Relaxed structures from a DFT study of Ca on Al's site next to interstitial H in Al2O3 (R-3c)

They can include metastable forms, forms that only their symmetry keeps from distorting, and reference structures, such as a clean host or a free molecule. Many lattices were held, and may come from another functional. Learned potentials proposed many of the starting structures, and made any amorphous part.

A supercell with the defect (31 Al, 1 Ca, 1 H and 48 O atoms, charge +2, net moment 2 μB), relaxed in r2SCAN:
81
Lattice="4.7596 8.2438 0 9.5191 0 0 4.7596 -2.7479 -8.6642" pbc="T T T"
Al 9.522 0.011 -8.419
Al 14.292 -0.006 -8.374
Al 11.879 4.1 -8.342
Al 16.657 4.106 -8.339
O 5.683 -1.436 -7.665
O 10.438 -1.358 -7.568
O 7.867 -0.126 -7.585
O 12.63 -0.083 -7.551
O 10.239 1.492 -7.573
O 14.997 1.474 -7.576
O 12.829 2.754 -7.589
O 10.206 4.032 -7.638
O 15.004 4.002 -7.572
O 17.414 5.634 -7.634
O 8.043 2.718 -7.521
O 12.664 5.596 -7.535
Al 7.135 1.348 -6.735
Al 11.898 1.387 -6.73
Al 9.515 5.488 -6.728
Al 14.301 5.499 -6.717
Al 7.148 -1.401 -6.295
Al 11.918 -1.351 -6.257
Al 9.497 2.729 -6.236
Al 14.279 2.763 -6.214
O 6.391 0.091 -5.456
O 11.183 2.666 -5.46
O 15.751 5.499 -5.457
O 4.043 -1.491 -5.435
O 8.774 -1.443 -5.372
O 11.217 0.136 -5.435
O 8.587 1.347 -5.391
O 13.367 1.398 -5.414
O 6.407 2.641 -5.421
O 8.792 4.238 -5.434
O 13.56 4.254 -5.404
O 10.977 5.502 -5.437
Al 4.749 0.002 -4.599
Al 9.646 0.039 -4.575
Al 7.141 4.14 -4.597
Al 11.901 4.135 -4.586
H 7.755 -0.705 -4.133
Al 7.097 1.445 -4.139
Al 11.929 1.405 -4.103
Al 9.527 5.495 -4.116
Al 14.275 5.496 -4.083
O 7.897 -0.108 -3.36
O 3.325 0.009 -3.279
O 5.493 1.279 -3.265
O 10.253 1.33 -3.342
O 7.855 2.869 -3.273
O 12.633 2.87 -3.254
O 5.679 4.129 -3.258
O 10.45 4.132 -3.28
O 7.88 5.367 -3.278
O 10.236 6.975 -3.256
O 15.073 6.959 -3.338
O 12.607 5.388 -3.248
Al 9.526 2.779 -2.49
Al 7.173 6.846 -2.486
Al 4.757 2.761 -2.409
Al 11.798 6.765 -2.3
Al 4.79 0.05 -1.974
Al 7.092 4.133 -1.955
Al 11.894 4.072 -1.943
Ca 9.554 -0.007 -1.638
O 8.779 4.059 -1.154
O 8.681 6.835 -1.175
O 6.424 -0.111 -1.087
O 4.082 1.492 -1.084
O 8.627 1.805 -1.059
O 10.959 2.699 -1.102
O 6.19 2.788 -1.076
O 4.004 3.973 -1.073
O 11.063 5.528 -1.098
O 6.399 5.631 -1.092
O 2.06 -0.174 -1.038
O 13.153 6.608 -1.014
Al 2.474 1.41 -0.228
Al 7.054 1.419 -0.207
Al 4.742 5.421 -0.217
Al 9.513 5.478 -0.153

A supercell with the defect (31 Al, 1 Ca, 1 H and 48 O atoms, charge +2, net moment 2 μB), relaxed in HSE06:
81
Lattice="4.7596 8.2438 0 9.5191 0 0 4.7596 -2.7479 -8.6642" pbc="T T T"
Al 9.52 0.02 -8.42
Al 16.663 4.096 -8.356
Al 14.314 -0.018 -8.339
Al 11.864 4.086 -8.313
O 5.686 -1.457 -7.675
O 10.432 -1.354 -7.563
O 7.867 -0.131 -7.584
O 10.242 1.495 -7.578
O 14.999 1.469 -7.572
O 12.837 2.744 -7.6
O 10.203 4.029 -7.629
O 15.005 4 -7.572
O 17.412 5.638 -7.642
O 12.634 -0.089 -7.545
O 8.044 2.714 -7.525
O 12.666 5.59 -7.528
Al 7.143 1.349 -6.734
Al 11.897 1.382 -6.731
Al 9.508 5.481 -6.725
Al 14.304 5.497 -6.714
Al 7.152 -1.407 -6.287
Al 11.918 -1.354 -6.252
Al 9.5 2.728 -6.242
Al 14.282 2.765 -6.203
O 6.39 0.089 -5.46
O 11.188 2.667 -5.464
O 15.752 5.498 -5.454
O 4.045 -1.493 -5.436
O 8.774 -1.445 -5.367
O 11.216 0.136 -5.436
O 8.589 1.345 -5.396
O 13.367 1.399 -5.418
O 6.409 2.639 -5.424
O 8.793 4.237 -5.436
O 13.561 4.253 -5.402
O 10.976 5.501 -5.435
Al 4.748 0.002 -4.603
Al 9.647 0.038 -4.574
Al 7.144 4.138 -4.603
Al 11.902 4.137 -4.582
H 7.756 -0.703 -4.12
Al 7.095 1.441 -4.142
Al 11.928 1.408 -4.107
Al 9.532 5.503 -4.113
Al 14.273 5.503 -4.075
O 7.898 -0.1 -3.357
O 3.324 0.01 -3.29
O 5.489 1.287 -3.273
O 10.255 1.331 -3.344
O 7.85 2.865 -3.285
O 12.625 2.872 -3.252
O 5.673 4.129 -3.259
O 10.448 4.137 -3.282
O 7.885 5.36 -3.273
O 10.239 6.98 -3.25
O 15.066 6.966 -3.334
O 12.604 5.386 -3.245
Al 9.533 2.783 -2.53
Al 7.165 6.839 -2.515
Al 4.745 2.765 -2.41
Al 11.807 6.759 -2.285
Al 4.801 0.065 -1.991
Al 7.069 4.126 -1.965
Al 11.883 4.08 -1.929
Ca 9.573 0.015 -1.622
O 8.754 4.004 -1.161
O 8.67 6.858 -1.19
O 6.423 -0.1 -1.088
O 4.085 1.494 -1.088
O 8.622 1.864 -1.057
O 10.959 2.686 -1.098
O 6.183 2.785 -1.077
O 3.997 3.973 -1.073
O 11.042 5.529 -1.088
O 6.402 5.625 -1.092
O 2.105 -0.207 -1.034
O 13.171 6.637 -1.019
Al 2.492 1.405 -0.224
Al 7.036 1.421 -0.193
Al 4.73 5.432 -0.233
Al 9.528 5.471 -0.136

A supercell with the defect (31 Al, 1 Ca, 1 H and 48 O atoms, charge +2, net moment 2 μB), relaxed in PBEsol:
81
Lattice="4.7596 8.2438 0 9.5191 0 0 4.7596 -2.7479 -8.6642" pbc="T T T"
Al 9.52 0.004 -8.415
Al 14.275 0.008 -8.393
Al 11.907 4.117 -8.38
Al 16.652 4.107 -8.333
O 5.679 -1.417 -7.654
O 10.439 -1.362 -7.566
O 7.864 -0.12 -7.587
O 12.624 -0.087 -7.556
O 10.24 1.487 -7.566
O 14.995 1.482 -7.577
O 12.825 2.759 -7.576
O 10.219 4.028 -7.638
O 15.002 4.004 -7.568
O 17.413 5.631 -7.629
O 8.05 2.723 -7.52
O 12.659 5.608 -7.543
Al 7.129 1.351 -6.74
Al 11.902 1.388 -6.736
Al 9.52 5.491 -6.737
Al 14.293 5.5 -6.725
Al 7.134 -1.394 -6.304
Al 11.921 -1.354 -6.258
Al 9.498 2.736 -6.233
Al 14.277 2.763 -6.222
O 6.393 0.097 -5.453
O 15.744 5.502 -5.453
O 4.042 -1.491 -5.433
O 8.764 -1.439 -5.37
O 11.224 0.136 -5.433
O 8.589 1.351 -5.39
O 13.368 1.397 -5.409
O 6.409 2.643 -5.421
O 11.18 2.664 -5.45
O 8.792 4.241 -5.431
O 13.558 4.258 -5.405
O 10.975 5.503 -5.437
Al 4.753 0 -4.593
Al 9.646 0.042 -4.593
Al 7.14 4.141 -4.594
Al 11.9 4.139 -4.587
H 7.793 -0.74 -4.167
Al 7.097 1.439 -4.135
Al 11.941 1.402 -4.098
Al 9.52 5.495 -4.114
Al 14.277 5.488 -4.084
O 7.902 -0.122 -3.372
O 3.324 0.008 -3.268
O 5.495 1.269 -3.257
O 10.251 1.336 -3.349
O 7.856 2.87 -3.268
O 12.637 2.873 -3.252
O 5.682 4.127 -3.256
O 10.453 4.137 -3.275
O 7.873 5.369 -3.276
O 10.228 6.974 -3.259
O 15.077 6.963 -3.347
O 12.611 5.39 -3.247
Al 9.52 2.788 -2.463
Al 7.178 6.853 -2.456
Al 4.765 2.754 -2.409
Al 11.788 6.77 -2.316
Al 4.773 0.028 -1.949
Al 7.108 4.133 -1.942
Al 11.904 4.075 -1.938
Ca 9.528 -0.015 -1.677
O 1.997 -0.143 -1.051
O 6.426 -0.122 -1.084
O 4.076 1.493 -1.08
O 8.632 1.772 -1.07
O 10.955 2.712 -1.106
O 6.191 2.785 -1.074
O 4.013 3.974 -1.072
O 8.785 4.071 -1.135
O 11.098 5.532 -1.091
O 6.398 5.631 -1.095
O 8.666 6.827 -1.139
O 13.16 6.598 -1.017
Al 2.45 1.41 -0.238
Al 7.065 1.414 -0.216
Al 4.762 5.418 -0.209
Al 9.509 5.486 -0.175

A supercell with the defect (31 Al, 1 Ca, 1 H and 48 O atoms, charge +2, net moment 2 μB), relaxed in RPBE:
81
Lattice="4.7596 8.2438 0 9.5191 0 0 4.7596 -2.7479 -8.6642" pbc="T T T"
Al 9.521 0.004 -8.415
Al 14.276 0.006 -8.393
Al 11.905 4.115 -8.376
Al 16.654 4.107 -8.332
O 5.676 -1.421 -7.659
O 10.437 -1.362 -7.568
O 7.867 -0.117 -7.587
O 12.627 -0.082 -7.555
O 10.242 1.485 -7.566
O 14.997 1.476 -7.577
O 12.821 2.759 -7.578
O 10.218 4.033 -7.643
O 15.005 4.007 -7.569
O 17.418 5.628 -7.634
O 8.045 2.721 -7.519
O 12.663 5.602 -7.542
Al 7.129 1.35 -6.739
Al 11.902 1.388 -6.734
Al 9.521 5.491 -6.736
Al 14.295 5.501 -6.723
Al 7.14 -1.396 -6.301
Al 11.921 -1.354 -6.259
Al 9.497 2.733 -6.232
Al 14.277 2.763 -6.221
O 6.39 0.092 -5.454
O 11.177 2.668 -5.452
O 15.752 5.501 -5.455
O 4.042 -1.488 -5.436
O 8.771 -1.439 -5.377
O 11.22 0.132 -5.433
O 8.592 1.349 -5.389
O 13.371 1.397 -5.41
O 6.407 2.646 -5.421
O 8.791 4.237 -5.433
O 13.558 4.253 -5.404
O 10.98 5.502 -5.439
Al 4.752 0.001 -4.595
Al 9.644 0.037 -4.588
Al 7.14 4.143 -4.595
Al 11.901 4.138 -4.588
H 7.763 -0.715 -4.149
Al 7.097 1.444 -4.135
Al 11.938 1.401 -4.098
Al 9.522 5.495 -4.116
Al 14.276 5.491 -4.084
O 7.897 -0.115 -3.364
O 3.322 0.007 -3.271
O 5.497 1.273 -3.258
O 10.252 1.336 -3.345
O 7.858 2.869 -3.269
O 12.639 2.868 -3.252
O 5.678 4.128 -3.257
O 10.449 4.136 -3.277
O 7.877 5.373 -3.278
O 10.232 6.971 -3.26
O 15.075 6.959 -3.342
O 12.613 5.392 -3.248
Al 9.52 2.786 -2.467
Al 7.177 6.852 -2.463
Al 4.765 2.755 -2.409
Al 11.787 6.765 -2.312
Al 4.776 0.03 -1.952
Al 7.107 4.134 -1.944
Al 11.903 4.071 -1.94
Ca 9.533 -0.015 -1.655
O 2.011 -0.143 -1.052
O 6.425 -0.119 -1.085
O 4.077 1.489 -1.08
O 8.626 1.775 -1.072
O 10.958 2.708 -1.106
O 6.195 2.787 -1.075
O 4.009 3.975 -1.071
O 8.783 4.077 -1.137
O 11.091 5.525 -1.092
O 6.396 5.63 -1.096
O 8.675 6.826 -1.144
O 13.159 6.593 -1.018
Al 2.456 1.412 -0.235
Al 7.062 1.415 -0.216
Al 4.762 5.416 -0.209
Al 9.509 5.485 -0.169
